Relaxed surfaces of MgPtSb (F-43m)

Miller indices refer to the conventional cell with roughly a = 6.3 Å. A slab's termination, or an adsorbate's site, needn't be the most stable one. Unless it was free, the lattice is the bulk crystal's, which may come from another functional.

A (110) slab (7 Mg, 7 Pt and 7 Sb atoms), relaxed in r2SCAN+rVV10:
21
Lattice="4.4344 0 0 0 6.2711 0 0 0 27.6231" pbc="T T F"
Sb 0 3.118 7.061
Mg 0 0.087 7.256
Pt 2.217 1.67 7.35
Pt 0 4.677 9.335
Mg 2.217 3.162 9.442
Sb 2.217 6.255 9.379
Pt 2.217 1.533 11.606
Sb 0 3.1 11.601
Mg 0 6.236 11.589
Mg 2.217 3.107 13.812
Pt 0 4.667 13.812
Sb 2.217 6.239 13.812
Pt 2.217 1.533 16.018
Sb 0 3.1 16.022
Mg 0 6.236 16.034
Mg 2.217 3.162 18.181
Sb 2.217 6.255 18.244
Pt 0 4.677 18.288
Pt 2.217 1.67 20.273
Mg 0 0.087 20.367
Sb 0 3.118 20.562

A (111) slab (4 Mg, 4 Pt and 4 Sb atoms), relaxed in r2SCAN+rVV10 with the first 6 atoms held:
12
Lattice="4.4344 0 0 -2.2172 3.8403 0 0 0 26.9923" pbc="T T F"
Sb 2.217 1.28 10.781
Pt 0 0 11.686
Mg 0 2.56 12.591
Sb 0 0 14.401
Pt 0 2.56 15.306
Mg 2.217 1.28 16.212
Sb 0 2.56 7.319
Pt 2.217 1.28 8.087
Mg 0 0 8.981
Sb 0 2.56 18.089
Pt 2.217 1.28 18.828
Mg 0 0 19.593

A (331) slab (10 Mg, 10 Pt and 10 Sb atoms), relaxed in r2SCAN+rVV10 with the first 12 atoms held:
30
Lattice="4.4344 0 0 2.2172 9.6645 0 0 0 27.9876" pbc="T T F"
Sb 4.434 4.069 11.476
Pt 2.217 2.543 11.836
Mg 4.434 1.017 12.195
Sb 2.217 7.63 12.915
Pt 4.434 6.104 13.274
Mg 2.217 4.578 13.634
Sb 2.217 1.526 14.353
Pt 0 0 14.713
Mg 4.434 8.139 15.073
Sb 4.434 5.087 15.792
Pt 2.217 3.561 16.152
Mg 4.434 2.035 16.512
Sb 4.434 2.977 7.212
Pt 2.217 1.645 7.729
Mg 4.434 0.055 7.974
Sb 2.217 6.601 8.56
Pt 4.434 5.071 8.9
Mg 2.217 3.646 9.379
Sb 2.217 0.479 10.081
Pt 2.217 8.604 10.398
Mg 4.434 7.072 10.713
Sb 2.217 8.648 17.242
Pt 4.434 7.133 17.605
Mg 2.217 5.652 17.872
Sb 2.217 2.556 18.745
Pt 4.434 1.069 18.938
Mg 4.434 9.188 19.333
Sb 4.434 6.244 20.228
Pt 2.217 4.742 20.256
Mg 4.434 3.29 20.538

A (100) slab (10 Mg, 10 Pt and 10 Sb atoms), relaxed in r2SCAN+rVV10:
30
Lattice="6.2711 0 0 0 6.2711 0 0 0 29.9979" pbc="T T F"
Pt 1.568 4.703 7.567
Sb 3.202 0.066 8.681
Sb 6.205 3.069 8.681
Mg 6.248 0.024 8.805
Mg 3.159 3.111 8.805
Pt 1.568 1.568 10.272
Pt 4.703 4.703 10.271
Mg 0.002 3.137 11.823
Mg 3.134 6.27 11.823
Sb 6.269 0.003 11.874
Sb 3.137 3.133 11.874
Pt 4.703 1.568 13.418
Pt 1.568 4.703 13.414
Mg 0.001 0 14.999
Sb 3.136 0 14.999
Sb 0 3.136 14.999
Mg 3.135 3.136 14.999
Pt 1.568 1.568 16.584
Pt 4.703 4.703 16.58
Sb 3.137 3.138 18.124
Sb 6.269 6.269 18.124
Mg 3.134 0.001 18.175
Mg 0.002 3.134 18.175
Pt 4.703 1.568 19.727
Pt 1.568 4.703 19.726
Mg 3.159 3.16 21.193
Mg 6.248 6.247 21.193
Sb 6.205 3.202 21.317
Sb 3.202 6.205 21.317
Pt 1.568 1.568 22.43

A (221) slab (10 Mg, 10 Pt and 10 Sb atoms), relaxed in r2SCAN+rVV10 with the first 10 atoms held:
30
Lattice="4.4344 0 0 0 13.3031 0 0 0 24.7719" pbc="T T F"
Pt 0 12.564 10.818
Sb 0 4.434 11.341
Mg 2.217 11.086 11.341
Pt 2.217 2.956 11.863
Mg 0 1.478 12.386
Sb 2.217 8.13 12.386
Pt 0 6.652 12.909
Mg 2.217 5.173 13.431
Sb 0 11.825 13.431
Pt 2.217 10.347 13.954
Sb 0 2.908 7.25
Pt 2.217 1.642 7.866
Mg 0 0.062 8.272
Sb 2.217 6.656 8.319
Pt 0 5.183 8.732
Sb 0 10.331 9.243
Mg 2.217 3.785 9.311
Pt 2.217 8.883 9.785
Sb 2.217 0.718 10.322
Mg 0 7.417 10.287
Mg 0 8.935 14.379
Sb 2.217 2.201 14.553
Pt 0 0.752 14.896
Mg 2.217 12.58 15.475
Sb 0 5.998 15.593
Pt 2.217 4.535 15.953
Mg 0 3.066 16.297
Sb 2.217 9.859 16.68
Pt 0 8.353 16.855
Mg 2.217 6.959 17.241

A (311) slab (8 Mg, 8 Pt and 8 Sb atoms), relaxed in r2SCAN+rVV10 with the first 10 atoms held:
24
Lattice="4.4344 0 0 -2.2172 7.3536 0 0 0 28.9739" pbc="T T F"
Sb 2.217 6.017 11.414
Mg 2.217 0.669 12.36
Pt 0 5.348 12.832
Sb 0 2.674 13.305
Mg 2.217 4.68 14.251
Pt 2.217 2.006 14.723
Sb 0 6.685 15.196
Mg 0 1.337 16.141
Pt 2.217 6.017 16.614
Sb 2.217 3.343 17.087
Pt 2.217 0.44 7.481
Sb 0 5.231 7.652
Mg 2.217 7.299 8.671
Pt 2.217 4.664 9.026
Sb 2.217 2.038 9.518
Mg 0 4.026 10.474
Pt 0 1.366 10.951
Mg 0 5.302 17.979
Pt 0 2.693 18.511
Sb 0 0.056 18.971
Mg 2.217 2.006 19.971
Pt 0 6.568 20.232
Sb 0 3.883 21
Mg 2.217 5.582 21.315

A (531) slab (10 Mg, 10 Pt and 10 Sb atoms), relaxed in r2SCAN+rVV10 with the first 12 atoms held:
30
Lattice="7.6806 0 0 -1.2801 7.5731 0 0 0 24.6552" pbc="T T F"
Pt 6.4 6.275 10.34
Sb 6.4 1.082 10.605
Mg 3.84 5.842 11.135
Pt 3.84 0.649 11.4
Sb 2.56 3.029 11.665
Mg 1.28 0.216 12.195
Pt 0 2.596 12.46
Sb 6.4 4.977 12.725
Mg 5.12 2.164 13.255
Pt 3.84 4.544 13.52
Sb 2.56 6.924 13.785
Mg 1.28 4.111 14.315
Pt 2.389 0.577 7.441
Sb 1.245 2.863 7.392
Mg 7.613 0.11 8.066
Pt 6.508 2.556 8.417
Sb 5.09 4.79 8.461
Mg 3.902 1.99 9.026
Pt 2.579 4.309 9.247
Sb 1.317 6.687 9.545
Mg 0.06 3.964 10.156
Pt 0.002 6.445 14.604
Sb 0.022 1.226 14.856
Pt 5.121 0.938 15.529
Mg 5.148 6.011 15.469
Sb 3.782 3.28 15.982
Mg 2.584 0.463 16.366
Pt 1.246 2.869 16.512
Mg 6.357 2.877 17.013
Sb 0.213 5.3 17.092

A (210) slab (20 Mg, 20 Pt and 20 Sb atoms), relaxed in r2SCAN+rVV10:
60
Lattice="6.2711 0 0 0 14.0227 0 0 0 28.3427" pbc="T T F"
Pt 4.718 1.893 7.439
Sb 6.185 6.905 7.76
Sb 3.138 13.919 7.763
Mg 6.253 13.931 7.992
Mg 2.87 7.165 8.066
Pt 1.466 5.015 8.759
Pt 4.632 11.965 8.772
Sb 0.04 2.84 9.244
Mg 0.03 9.795 9.197
Sb 3.118 9.848 9.207
Mg 3.126 2.852 9.25
Pt 1.621 0.72 9.908
Pt 4.729 7.728 9.866
Sb 3.166 5.59 10.686
Mg 6.23 5.677 10.733
Sb 0.031 12.611 10.692
Mg 3.112 12.659 10.74
Pt 4.744 3.492 11.364
Pt 1.579 10.507 11.355
Mg 0.051 1.405 12.04
Sb 0.017 8.429 12.05
Mg 3.178 8.434 12.009
Sb 3.161 1.425 12.062
Pt 1.612 6.332 12.767
Pt 4.752 13.34 12.771
Sb 0.036 4.206 13.48
Mg 3.163 4.198 13.482
Mg 0.026 11.212 13.48
Sb 3.16 11.217 13.465
Pt 1.58 2.103 14.184
Pt 4.715 9.115 14.159
Sb 0.024 0.001 14.877
Mg 3.162 0.006 14.862
Mg 0.028 7.02 14.861
Sb 3.171 7.012 14.863
Pt 4.748 4.886 15.576
Pt 1.616 11.901 15.571
Mg 0.043 2.784 16.333
Sb 3.152 2.79 16.293
Sb 0.025 9.793 16.28
Mg 3.187 9.813 16.302
Pt 4.714 0.711 16.988
Pt 1.608 7.726 16.978
Mg 3.095 5.542 17.61
Mg 6.247 12.582 17.602
Sb 0.031 5.628 17.657
Sb 3.167 12.63 17.651
Pt 4.757 10.499 18.435
Pt 1.593 3.49 18.476
Mg 3.165 1.423 19.146
Sb 6.254 1.37 19.136
Sb 3.175 8.379 19.099
Mg 6.261 8.366 19.092
Pt 4.602 6.203 19.583
Pt 1.496 13.276 19.571
Mg 6.006 4.053 20.277
Mg 3.118 11.31 20.35
Sb 3.049 4.313 20.583
Sb 0.002 11.322 20.58
Pt 1.582 9.325 20.904
